Relaxed structures from a DFT study of interstitial H in amorphous InGaZnO4 of low density (4.75 g/cm³)

They can include metastable forms and reference structures, such as a clean host or a free molecule. Learned potentials proposed many of the starting structures, and made any amorphous part.

A periodic cell (Ga24HIn24O96Zn24, charge +1), relaxed in r2SCAN:
169
Lattice="13.7357 0 0 0 13.7357 0 0 0 13.7357" pbc="T T T"
Ga 9.711 1.857 0.11
O 13.036 3.224 0.094
Ga 13.095 11.666 0.134
O 4.582 4.927 0.209
O 9.162 9.577 0.194
O 7.912 1.229 0.258
Ga 9.24 5.052 0.265
O 9.143 12.446 0.312
O 6.542 7.412 0.38
Zn 2.649 9.384 0.38
Ga 6.208 5.639 0.653
O 10.159 3.523 0.818
O 6.416 11.885 0.787
O 1.708 5.408 0.85
Zn 5.114 8.468 0.853
O 1.01 11.535 0.91
O 11.969 12.909 0.86
Zn 8.253 8.072 1.048
In 1.32 3.281 1.059
In 4.233 1.856 1.196
O 0.942 8.812 1.292
Zn 2.01 13.231 1.411
O 0.615 0.956 1.54
Ga 11.972 3.842 1.506
O 9.072 6.38 1.516
O 4.007 13.49 1.471
In 0.047 6.36 1.603
In 8.315 10.974 1.559
O 11.682 5.654 1.733
O 4.076 9.666 1.83
O 9.9 1.038 1.996
Zn 7.896 0.85 2.22
Ga 10.73 13.179 2.228
O 2.779 2.758 2.431
O 0.051 4.182 2.46
O 6.352 5.365 2.476
Zn 5.487 12.328 2.544
O 7.706 9.274 2.564
In 0.897 10.445 2.772
O 8.139 2.698 2.91
Ga 10.292 6.09 2.873
O 9.781 11.748 2.896
O 5.327 2.611 2.985
O 11.645 2.83 3.045
Ga 6.746 3.752 3.237
O 6.69 13.636 3.249
Zn 0.079 0.158 3.338
O 1.485 12.54 3.354
Ga 9.87 2.717 3.486
Zn 3.743 3.917 3.461
O 13.611 7.025 3.488
O 12.715 10.153 3.506
O 11.989 13.151 3.633
Ga 4.029 9.658 3.652
O 10.452 7.624 3.854
Zn 12.288 8.353 3.853
O 9.732 4.69 4.009
O 4.639 11.378 3.98
In 5.902 6.555 4.142
Zn 8.679 8.671 4.058
In 13.327 3.26 4.208
Zn 5.583 1.018 4.274
O 2.251 9.936 4.306
In 11.148 11.163 4.359
O 4.188 5.338 4.494
O 4.58 8.11 4.458
O 7.806 7.011 4.739
In 2.98 12.341 4.824
O 3.818 0.498 4.977
O 13.558 1.354 4.967
O 9.99 1.627 4.995
O 6.852 4.483 5.007
Zn 11.5 0.412 5.193
Ga 8.576 5.364 5.321
Ga 13.71 6.519 5.258
Zn 3.296 6.83 5.303
O 9.801 9.767 5.376
O 13.532 4.706 5.608
O 1.538 7.324 5.751
O 12.496 7.78 5.836
O 5.81 1.838 6.124
In 10.521 7.9 6.212
Zn 1.762 9.761 6.224
O 11.239 12.088 6.208
Ga 6.683 3.372 6.527
Ga 4.007 1.347 6.584
O 2.39 11.57 6.622
O 9.533 6.174 6.684
O 8.485 3.711 6.826
Zn 13.717 1.034 6.87
In 9.846 2.151 6.963
O 3.142 2.897 7.08
O 11.59 0.869 7.191
Zn 10.089 10.715 7.16
O 3.65 6.475 7.263
Zn 13.27 4.122 7.457
O 11.3 3.606 7.702
O 13.708 13.022 7.735
In 1.728 7.106 7.844
In 3.909 4.611 7.893
O 1.327 9.13 7.934
Ga 11.871 12.844 7.864
O 3.183 0.431 7.955
O 10.192 8.98 7.999
O 5.944 4.076 8.081
O 0.07 5.811 8.17
O 0.128 2.396 8.275
In 9.863 5.003 8.328
In 1.921 12.508 8.425
O 10.466 11.881 8.686
O 9.612 1.672 9.009
In 2.221 2.099 8.975
In 11.794 2.054 9.209
O 2.522 4.214 9.411
O 11.053 6.25 9.519
Ga 6.848 3.791 9.686
Ga 12.91 6.222 9.712
In 10.945 8.375 9.742
O 8.518 4.505 9.81
O 2.007 7.219 9.933
O 11.839 13.721 9.892
O 12.981 8.077 9.986
In 1.068 9.148 10.036
O 1.67 11.178 10.003
O 1.594 0.323 10.104
O 6.805 2.003 10.229
Ga 10.31 12.627 10.333
Ga 8.595 1.501 10.516
Ga 1.822 5.509 10.554
Zn 13.547 0.034 10.736
O 11.604 3.382 10.723
O 3.596 1.989 10.838
O 5.65 4.529 10.922
O 0.044 5.207 11.001
H 5.795 5.457 11.137
O 8.833 13.483 11.097
Zn 5.31 1.1 11.212
Zn 9.91 4.128 11.238
O 10.639 8.451 11.742
O 10.7 11.47 11.731
Ga 2.19 1.183 11.898
O 0.338 1.725 11.888
Zn 13.129 3.564 11.856
O 8.912 2.583 12.021
O 2.856 5.25 11.996
In 1.765 11.6 12.034
O 5.777 13.163 11.973
O 0.885 9.608 12.127
In 4.086 3.63 12.205
O 13.587 12.703 12.408
O 10.099 5.555 12.489
Zn 11.375 6.869 12.661
Ga 10.515 9.936 12.79
O 2.661 13.375 12.783
O 11.084 1.055 12.924
O 3.432 10.71 12.93
Zn 7.167 2.802 13.031
Zn 10.664 12.93 13.006
In 7.551 13.12 12.976
O 5.362 2.176 13.11
O 2.652 2.424 13.384
In 4.527 12.328 13.443
O 13.008 7.167 13.499
Ga 13.637 8.86 13.466
In 13.052 0.993 13.634
O 7.498 4.576 13.64
Ga 3.102 6.067 13.636
O 3.577 7.764 13.613
O 12.2 10.073 13.695

A periodic cell (Ga24HIn24O96Zn24, charge +1), relaxed in HSE06:
169
Lattice="13.7357 0 0 0 13.7357 0 0 0 13.7357" pbc="T T T"
Ga 9.717 1.841 0.124
O 13.043 3.216 0.103
Ga 13.122 11.665 0.138
O 4.577 4.945 0.198
O 9.177 9.576 0.16
O 7.918 1.218 0.255
Ga 9.241 5.044 0.258
O 9.134 12.433 0.284
O 6.544 7.401 0.361
Zn 2.649 9.391 0.408
Ga 6.21 5.635 0.649
O 10.162 3.517 0.801
O 1.694 5.413 0.846
Zn 5.097 8.455 0.795
O 6.418 11.887 0.777
O 11.978 12.897 0.852
Zn 8.254 8.073 1.018
O 1.004 11.544 0.967
In 1.324 3.288 1.056
In 4.226 1.853 1.187
O 0.935 8.844 1.301
O 3.996 13.498 1.445
Ga 11.963 3.829 1.503
O 9.088 6.381 1.497
In 8.336 10.963 1.527
Zn 2.008 13.219 1.479
O 0.606 0.94 1.555
In 0.03 6.342 1.604
O 11.683 5.636 1.749
O 4.081 9.616 1.846
O 9.904 1.016 1.983
Zn 7.912 0.855 2.23
Ga 10.744 13.17 2.219
O 2.793 2.768 2.405
O 0.05 4.156 2.46
O 6.348 5.367 2.476
O 7.736 9.283 2.536
Zn 5.502 12.328 2.537
In 0.886 10.445 2.807
O 8.148 2.711 2.91
Ga 10.287 6.098 2.866
O 9.796 11.733 2.871
O 5.335 2.612 2.983
O 11.617 2.851 3.054
Ga 6.747 3.756 3.24
O 6.689 13.645 3.251
Zn 0.073 0.15 3.367
O 1.49 12.539 3.406
Ga 9.856 2.763 3.529
Zn 3.761 3.911 3.455
O 13.601 7.016 3.477
O 12.715 10.153 3.551
O 11.976 13.149 3.638
Ga 4.022 9.648 3.659
O 10.439 7.624 3.851
Zn 12.281 8.344 3.862
O 9.714 4.715 4.018
O 4.624 11.375 3.964
In 5.889 6.558 4.133
Zn 8.665 8.674 4.056
In 13.306 3.254 4.2
Zn 5.596 1.023 4.294
O 2.248 9.928 4.322
In 11.133 11.163 4.356
O 4.198 5.342 4.479
O 4.589 8.113 4.477
O 7.777 7.019 4.742
In 3.006 12.35 4.841
O 3.838 0.496 5.011
O 13.545 1.366 4.965
O 9.971 1.652 5.017
O 6.859 4.477 5.01
Zn 11.456 0.404 5.194
Ga 13.697 6.497 5.244
Ga 8.559 5.39 5.326
Zn 3.311 6.821 5.324
O 9.798 9.764 5.377
O 13.479 4.691 5.594
O 1.533 7.24 5.757
O 12.476 7.746 5.83
O 5.829 1.84 6.151
In 10.516 7.908 6.216
O 11.208 12.101 6.193
Zn 1.787 9.809 6.255
Ga 6.689 3.382 6.54
Ga 4.032 1.347 6.614
O 2.418 11.605 6.641
O 9.513 6.195 6.69
O 8.485 3.719 6.837
Zn 13.696 1.033 6.868
In 9.838 2.163 6.98
O 3.168 2.898 7.099
O 11.58 0.871 7.191
Zn 10.058 10.725 7.16
O 3.652 6.463 7.286
Zn 13.253 4.124 7.45
O 11.279 3.611 7.719
O 13.702 13.006 7.713
In 1.729 7.094 7.838
Ga 11.867 12.845 7.848
In 3.916 4.609 7.919
O 1.349 9.111 7.931
O 3.201 0.442 7.981
O 10.201 8.985 7.997
O 5.946 4.088 8.09
O 0.084 5.797 8.175
O 0.12 2.396 8.266
In 9.857 5.021 8.323
In 1.918 12.534 8.435
O 10.47 11.891 8.678
O 9.606 1.663 9.005
In 2.214 2.108 8.968
In 11.784 2.051 9.204
O 2.52 4.209 9.412
O 11.068 6.259 9.493
Ga 6.853 3.806 9.693
Ga 12.922 6.23 9.703
In 10.959 8.371 9.725
O 8.526 4.51 9.802
O 1.995 7.21 9.926
O 11.84 13.729 9.889
O 12.989 8.086 9.958
In 1.079 9.142 10.029
O 1.691 11.172 9.986
O 1.569 0.349 10.077
O 6.806 2.015 10.223
Ga 10.311 12.635 10.321
Ga 8.589 1.497 10.51
Ga 1.817 5.504 10.552
O 11.606 3.36 10.72
Zn 13.54 0.029 10.76
O 3.589 1.999 10.841
O 5.65 4.535 10.928
O 0.04 5.209 10.997
H 5.79 5.46 11.145
O 8.833 13.482 11.084
Zn 5.303 1.101 11.192
Zn 9.914 4.117 11.241
O 10.654 8.465 11.715
O 10.711 11.484 11.716
Ga 2.191 1.181 11.89
O 0.341 1.707 11.911
Zn 13.125 3.554 11.856
O 8.911 2.57 12.014
O 2.844 5.232 11.996
In 1.792 11.585 12.01
O 5.789 13.174 11.973
O 0.887 9.607 12.117
In 4.082 3.628 12.212
O 13.63 12.682 12.414
O 10.11 5.548 12.492
Zn 11.363 6.89 12.661
O 2.705 13.359 12.698
Ga 10.532 9.947 12.764
O 11.099 1.052 12.946
Zn 7.173 2.793 13.037
O 3.433 10.722 12.956
Zn 10.671 12.928 13.01
In 7.551 13.121 12.972
O 5.355 2.189 13.12
O 2.646 2.42 13.384
In 4.53 12.343 13.424
O 12.993 7.184 13.526
Ga 13.647 8.865 13.47
Ga 3.088 6.067 13.625
O 3.547 7.765 13.584
In 13.061 0.991 13.651
O 7.5 4.569 13.65
O 12.214 10.083 13.673

A periodic cell (Ga24HIn24O96Zn24, net moment 1 μB), relaxed in r2SCAN:
169
Lattice="13.7357 0 0 0 13.7357 0 0 0 13.7357" pbc="T T T"
O 13.082 3.216 0.045
O 4.666 4.956 0
Ga 9.718 1.842 0.067
O 9.194 9.582 0.129
O 12.265 10.043 0.071
O 7.899 1.243 0.222
Ga 9.34 5.047 0.163
Ga 13.127 11.663 0.189
O 6.618 7.442 0.273
O 9.131 12.468 0.304
Ga 6.283 5.66 0.478
Zn 2.734 9.374 0.485
O 10.192 3.5 0.793
Zn 5.184 8.434 0.847
O 6.41 11.882 0.775
O 11.969 12.891 0.887
In 1.369 3.271 1.007
Zn 8.325 8.059 0.978
O 1.039 11.568 0.966
In 4.263 1.87 1.089
O 1.953 5.386 1.163
O 9.151 6.367 1.419
O 1.032 8.863 1.365
O 4.008 13.501 1.423
O 0.622 0.933 1.532
Ga 12.007 3.809 1.468
In 8.331 10.963 1.51
Zn 2.04 13.238 1.486
O 11.761 5.629 1.706
In 0.166 6.277 1.695
O 4.172 9.576 1.912
O 9.88 1.032 1.976
Zn 7.862 0.866 2.183
Ga 10.729 13.19 2.249
O 6.355 5.393 2.321
O 2.796 2.692 2.383
O 0.074 4.122 2.427
O 7.751 9.248 2.5
Zn 5.474 12.327 2.536
O 8.135 2.718 2.84
Ga 10.339 6.072 2.805
In 0.925 10.466 2.836
O 5.335 2.645 2.854
O 9.783 11.737 2.874
O 11.669 2.787 2.998
Ga 6.742 3.79 3.119
O 6.641 13.677 3.223
Zn 0.076 0.153 3.329
Zn 3.715 3.981 3.296
Ga 9.873 2.698 3.409
O 1.499 12.545 3.425
O 13.696 7.025 3.533
O 12.732 10.149 3.524
Ga 4.061 9.624 3.737
O 11.987 13.154 3.655
O 10.515 7.592 3.799
O 9.76 4.672 3.922
Zn 12.342 8.334 3.855
In 5.904 6.583 4.012
Zn 8.725 8.636 3.995
O 4.616 11.392 3.986
Zn 5.53 1.09 4.217
In 13.316 3.247 4.195
O 4.177 5.392 4.319
In 11.139 11.15 4.348
O 2.276 9.914 4.359
O 7.831 6.982 4.59
O 4.638 8.115 4.61
O 3.766 0.557 4.933
O 10.002 1.621 4.919
O 6.822 4.518 4.882
In 2.991 12.353 4.909
O 13.578 1.344 4.964
Zn 11.592 0.51 5.189
Ga 8.571 5.333 5.215
Ga 0.052 6.512 5.303
O 9.81 9.696 5.325
Zn 3.43 6.684 5.509
O 13.546 4.689 5.587
O 1.635 7.238 5.838
O 12.538 7.762 5.834
O 5.678 1.937 6.026
In 10.554 7.839 6.174
O 11.146 11.996 6.207
Zn 1.855 9.659 6.271
Ga 6.609 3.442 6.434
Ga 3.816 1.516 6.492
O 9.492 6.152 6.597
O 8.461 3.696 6.663
O 2.513 11.481 6.702
Zn 0.356 0.903 6.817
In 9.771 2.112 6.89
Zn 10.065 10.646 7.149
O 11.479 0.816 7.155
O 2.353 0.599 7.37
Zn 13.168 4.091 7.415
O 3.417 2.95 7.529
O 3.638 6.286 7.452
O 11.212 3.592 7.633
O 13.604 12.901 7.623
Ga 11.787 12.809 7.806
In 1.744 6.983 7.948
O 10.167 8.921 7.935
O 6.102 4.202 7.997
O 1.408 9.037 7.972
O 0.04 2.361 8.187
In 9.73 4.958 8.245
O 13.725 5.771 8.151
In 1.767 12.456 8.387
In 4.097 4.66 8.575
O 10.42 11.831 8.691
O 9.556 1.647 8.947
In 2.059 2.168 8.995
In 11.764 1.973 9.075
O 10.895 6.248 9.434
O 2.239 4.245 9.607
Ga 12.743 6.276 9.591
Ga 6.767 3.822 9.703
O 8.482 4.465 9.817
O 12.799 8.137 9.772
In 10.721 8.352 9.821
O 11.835 13.667 9.876
O 1.578 0.279 10.006
In 0.903 9.138 10.016
O 1.53 11.165 10.002
O 1.82 7.196 10.056
O 6.819 2.013 10.268
H 9.158 9.188 10.344
Ga 10.331 12.559 10.347
O 5.209 4.476 10.448
Ga 8.603 1.478 10.485
O 11.592 3.266 10.621
Ga 1.541 5.535 10.75
Zn 13.542 13.726 10.723
O 3.551 1.936 10.76
Zn 9.933 4.093 11.142
O 13.435 5.375 11.105
O 8.858 13.456 11.092
Zn 5.302 1.14 11.212
O 0.351 1.692 11.834
Zn 13.031 3.512 11.809
O 10.749 11.408 11.758
Ga 2.203 1.16 11.86
O 10.971 8.304 11.897
O 8.967 2.547 11.998
In 4.044 3.706 12.025
In 1.756 11.544 12.036
O 5.776 13.176 11.953
O 0.817 9.6 12.12
O 2.506 5.125 12.212
O 10.338 5.444 12.439
O 13.592 12.696 12.441
Zn 11.774 6.604 12.578
O 2.695 13.329 12.672
Ga 10.639 9.848 12.821
O 11.111 1.017 12.93
Zn 7.19 2.811 12.949
In 7.555 13.125 12.944
O 5.363 2.25 13.003
O 3.423 10.685 12.977
Zn 10.686 12.883 13.02
O 2.678 2.398 13.327
In 4.528 12.326 13.409
O 7.594 4.606 13.484
In 13.085 0.96 13.61
O 13.274 7.096 13.57
O 3.612 7.752 13.628
Ga 13.719 8.85 13.555
Ga 3.136 6.052 13.686

A periodic cell (Ga24HIn24O96Zn24, net moment 1 μB), relaxed in HSE06:
169
Lattice="13.7357 0 0 0 13.7357 0 0 0 13.7357" pbc="T T T"
Ga 9.755 1.88 0.048
O 13.118 3.244 0.041
Ga 9.378 5.115 0.124
Ga 13.107 11.593 0.134
O 7.94 1.26 0.183
O 9.209 9.579 0.19
O 9.12 12.417 0.204
O 6.608 7.462 0.254
Ga 6.305 5.68 0.464
Zn 2.693 9.378 0.499
O 10.259 3.57 0.682
Zn 5.138 8.448 0.769
O 6.411 11.91 0.77
O 11.951 12.828 0.832
In 1.394 3.293 1
Zn 8.277 8.081 1.027
O 0.979 11.538 0.996
In 4.263 1.854 1.088
O 1.993 5.397 1.189
O 9.175 6.402 1.399
O 0.972 8.854 1.374
O 4 13.497 1.412
O 0.62 0.909 1.549
Ga 12.039 3.83 1.47
In 8.307 10.999 1.501
Zn 2.03 13.2 1.512
O 11.792 5.653 1.694
In 0.231 6.301 1.754
O 9.914 1.052 1.912
O 4.126 9.519 1.918
Zn 7.899 0.904 2.166
Ga 10.747 13.209 2.206
O 6.35 5.407 2.311
O 2.81 2.694 2.364
O 0.095 4.126 2.428
O 7.696 9.304 2.49
Zn 5.48 12.357 2.544
O 8.172 2.779 2.771
Ga 10.36 6.108 2.782
O 9.761 11.787 2.835
O 5.349 2.653 2.859
In 0.894 10.463 2.863
O 11.649 2.858 3.008
Ga 6.75 3.803 3.106
O 6.666 13.711 3.204
Zn 3.732 3.965 3.304
Zn 0.09 0.145 3.357
Ga 9.867 2.787 3.447
O 12.696 10.164 3.53
O 1.508 12.531 3.45
O 13.651 7.03 3.569
O 11.974 13.175 3.626
Ga 4.034 9.616 3.733
O 10.476 7.623 3.786
O 9.748 4.732 3.918
Zn 12.311 8.352 3.877
In 5.865 6.588 4
Zn 8.65 8.687 3.988
O 4.605 11.38 3.972
Zn 5.555 1.095 4.238
In 13.325 3.263 4.192
O 4.175 5.384 4.338
In 11.098 11.181 4.309
O 2.252 9.905 4.372
O 7.776 7.017 4.581
O 4.613 8.111 4.612
O 9.979 1.663 4.911
O 6.841 4.512 4.873
In 3.007 12.34 4.919
O 3.804 0.528 4.968
O 13.562 1.365 4.962
Zn 11.574 0.55 5.151
Ga 8.542 5.391 5.191
Ga 0 6.528 5.339
O 9.751 9.747 5.279
Zn 3.411 6.681 5.521
O 13.501 4.701 5.59
O 1.602 7.203 5.866
O 12.462 7.758 5.867
O 5.694 1.946 6.047
In 10.465 7.893 6.114
O 11.119 12.014 6.167
Zn 1.841 9.68 6.309
Ga 6.619 3.456 6.441
Ga 3.833 1.505 6.511
O 9.449 6.192 6.586
O 8.463 3.702 6.678
O 2.519 11.487 6.718
Zn 0.346 0.914 6.823
In 9.763 2.116 6.887
O 11.468 0.827 7.134
Zn 9.966 10.715 7.096
O 2.349 0.607 7.371
Zn 13.153 4.094 7.413
O 3.629 6.286 7.474
O 3.433 2.936 7.552
O 11.195 3.599 7.629
O 13.6 12.896 7.617
Ga 11.782 12.815 7.75
O 10.015 8.966 7.886
O 6.102 4.227 7.994
In 1.744 6.968 7.961
O 1.338 9.003 7.993
O 0.029 2.368 8.203
In 9.708 4.962 8.195
O 13.728 5.766 8.193
In 1.764 12.47 8.389
In 4.095 4.654 8.573
O 10.421 11.854 8.658
O 9.554 1.669 8.937
In 2.058 2.161 8.991
In 11.746 1.988 9.065
O 10.921 6.254 9.365
O 2.23 4.239 9.599
Ga 12.757 6.246 9.627
In 10.819 8.348 9.571
Ga 6.77 3.873 9.7
O 8.484 4.535 9.802
O 11.83 13.709 9.872
O 1.579 0.281 9.995
O 12.805 8.098 10.002
In 0.949 9.127 10.046
O 1.566 11.15 9.994
O 1.799 7.17 10.068
O 6.834 2.07 10.277
Ga 10.314 12.619 10.293
O 5.197 4.495 10.442
Ga 8.61 1.528 10.481
O 11.591 3.325 10.596
Zn 13.545 13.685 10.719
O 3.554 1.946 10.764
Ga 1.572 5.51 10.762
Zn 9.931 4.172 11.135
O 13.437 5.326 11.147
O 8.861 13.505 11.07
Zn 5.318 1.158 11.199
O 10.258 8.532 11.557
O 10.732 11.449 11.693
Zn 13.043 3.326 11.781
Ga 2.228 1.151 11.861
O 0.362 1.629 11.863
H 10.012 7.665 11.929
O 5.774 13.187 11.943
O 9.004 2.605 11.978
In 4.067 3.704 12.034
In 1.789 11.536 12.02
O 0.862 9.58 12.134
O 2.504 5.096 12.232
O 10.35 5.668 12.383
O 13.617 12.645 12.422
Zn 12.171 6.042 12.6
O 2.711 13.317 12.649
Ga 10.517 9.96 12.778
O 11.164 1.052 12.93
In 7.548 13.154 12.921
O 5.383 2.272 13.017
Zn 7.217 2.844 12.954
O 3.427 10.698 13.004
Zn 10.673 12.936 12.975
O 2.688 2.394 13.326
O 7.636 4.66 13.448
In 4.537 12.336 13.402
Ga 13.72 8.804 13.529
In 13.115 0.905 13.641
O 13.368 7.035 13.584
O 3.562 7.767 13.573
O 12.223 9.973 13.625
O 4.691 4.995 13.702
Ga 3.146 6.057 13.68

A periodic cell (Ga24HIn24O96Zn24, charge -1), relaxed in r2SCAN:
169
Lattice="13.7357 0 0 0 13.7357 0 0 0 13.7357" pbc="T T T"
Ga 9.716 1.849 0.11
O 13.108 3.219 0.058
O 9.242 9.588 0.131
Ga 9.379 5.066 0.157
O 12.298 10.051 0.18
Ga 13.148 11.665 0.237
O 7.89 1.277 0.259
O 6.648 7.444 0.301
O 9.146 12.511 0.342
Ga 6.306 5.661 0.459
Zn 2.739 9.38 0.5
O 10.216 3.515 0.809
Zn 5.207 8.444 0.838
O 6.422 11.892 0.771
O 12.006 12.924 0.929
In 1.366 3.112 1.03
Zn 8.371 8.07 0.975
O 1.073 11.604 0.997
In 4.326 1.915 1.082
O 2.205 5.507 1.403
O 9.166 6.359 1.435
O 1.049 8.892 1.387
O 4.027 13.534 1.423
O 0.661 0.973 1.548
Ga 12.023 3.838 1.454
In 8.371 10.97 1.511
Zn 2.082 13.24 1.539
O 11.823 5.645 1.743
In 0.264 6.277 1.746
O 4.175 9.528 1.939
O 9.887 1.071 2.01
Zn 7.795 0.963 2.241
O 2.952 2.91 2.321
O 6.208 5.332 2.294
Ga 10.728 13.221 2.272
O 0.177 4.141 2.421
O 7.765 9.259 2.486
Zn 5.535 12.343 2.544
O 5.564 2.355 2.718
Ga 10.372 6.081 2.811
O 8.175 2.806 2.862
Zn 3.337 4.665 2.854
In 0.941 10.474 2.857
O 9.819 11.744 2.873
O 11.724 2.819 2.989
Ga 6.661 3.745 3.111
O 6.761 13.581 3.325
Zn 0.08 0.165 3.362
Ga 9.912 2.726 3.403
O 1.505 12.571 3.452
O 0.038 7.047 3.568
O 12.769 10.16 3.583
O 11.996 13.178 3.678
O 10.553 7.607 3.78
Ga 4.092 9.644 3.76
O 9.828 4.686 3.947
Zn 12.373 8.334 3.873
In 5.902 6.601 3.989
Zn 8.755 8.648 3.98
O 4.621 11.419 3.971
Zn 5.547 1.012 4.224
In 13.339 3.296 4.203
O 4.115 5.522 4.272
O 2.304 9.946 4.386
In 11.138 11.146 4.369
O 7.848 6.958 4.503
O 4.712 8.185 4.68
O 3.771 0.545 4.946
O 10.049 1.668 4.927
O 6.777 4.524 4.86
In 2.999 12.345 4.933
O 13.598 1.387 4.971
Zn 11.604 0.526 5.209
Ga 8.569 5.321 5.184
Ga 0.097 6.544 5.342
O 9.818 9.703 5.283
O 13.605 4.712 5.612
Zn 3.474 6.777 5.564
O 12.552 7.752 5.839
O 1.663 7.311 5.895
O 5.665 1.94 6.025
In 10.563 7.861 6.191
O 11.149 11.994 6.231
Zn 1.859 9.655 6.301
Ga 6.593 3.449 6.419
Ga 3.804 1.549 6.48
O 8.444 3.707 6.632
O 9.468 6.163 6.569
O 2.514 11.489 6.732
Zn 0.359 0.932 6.827
In 9.779 2.15 6.896
O 11.483 0.838 7.168
Zn 10.117 10.607 7.2
O 2.353 0.625 7.377
Zn 13.156 4.125 7.438
O 3.392 2.985 7.529
O 3.639 6.319 7.497
O 13.599 12.933 7.628
O 11.207 3.628 7.651
Ga 11.778 12.823 7.819
O 10.235 8.89 7.923
O 6.093 4.2 7.993
In 1.747 7.022 8.01
O 1.442 9.075 8.031
O 0.04 2.392 8.2
In 9.714 5.012 8.24
O 13.729 5.793 8.189
In 1.75 12.47 8.402
In 4.093 4.673 8.591
O 10.421 11.861 8.71
O 9.559 1.667 8.948
In 2.054 2.193 9.003
In 11.762 1.975 9.087
O 10.845 6.266 9.478
Ga 12.688 6.363 9.572
Ga 6.768 3.818 9.697
O 2.256 4.268 9.702
O 12.722 8.207 9.691
O 8.478 4.471 9.813
In 10.574 8.39 9.937
O 11.839 13.677 9.905
O 1.569 0.302 10.008
In 0.802 9.17 10.043
O 1.444 11.205 10.033
O 1.775 7.224 10.119
O 6.836 2.01 10.252
O 5.204 4.478 10.445
Ga 10.353 12.522 10.389
Ga 8.623 1.476 10.495
H 9.15 9.221 10.528
O 11.588 3.249 10.643
O 3.552 1.943 10.742
Zn 13.544 13.708 10.741
Ga 1.487 5.567 10.81
Zn 9.938 4.121 11.142
O 13.366 5.425 11.114
O 8.882 13.457 11.117
Zn 5.316 1.169 11.216
Ga 2.208 1.146 11.839
Zn 13.022 3.512 11.819
O 10.814 11.406 11.813
O 0.352 1.692 11.851
O 8.974 2.553 12.005
In 3.988 3.729 12.001
O 11.297 8.286 12.015
O 5.796 13.211 11.97
In 1.759 11.532 12.068
O 0.804 9.606 12.157
O 2.378 5.112 12.329
O 10.417 5.428 12.461
O 13.605 12.711 12.485
Zn 11.94 6.537 12.551
O 2.722 13.321 12.634
Ga 10.714 9.782 12.831
Zn 7.204 2.832 12.939
O 11.105 1.02 12.968
O 5.369 2.307 12.96
O 3.44 10.698 13.005
In 7.573 13.154 12.969
Zn 10.707 12.873 13.054
O 2.689 2.373 13.307
In 4.541 12.35 13.413
O 7.631 4.626 13.475
In 13.083 0.941 13.615
O 4.689 5.013 13.635
O 13.47 7.012 13.604
O 3.641 7.8 13.562
Ga 13.699 8.818 13.579
Ga 3.166 6.104 13.679
